Relaxed crystal structures

Al2AsP (P3m1), relaxed in r2SCAN:
{"group": "P3m1", "cell": {"a": 3.934, "c": 6.46}, "sites": [["Al", "1b", "1/3", "2/3", 0], ["P", "1b", "1/3", "2/3", 0.3683], ["Al", "1c", "2/3", "1/3", 0.4855], ["As", "1c", "2/3", "1/3", 0.8664]]}

Al2AsP (Pmc21), relaxed in r2SCAN:
{"group": "Pmc2_1", "cell": {"a": 3.931, "b": 6.813, "c": 6.464}, "sites": [["Al", "2a", 0, 0.3265, 0.9946], ["Al", "2b", 0.5, 0.8397, 0.0065], ["As", "2a", 0, 0.3322, 0.3748], ["P", "2b", 0.5, 0.8353, 0.3752]]}
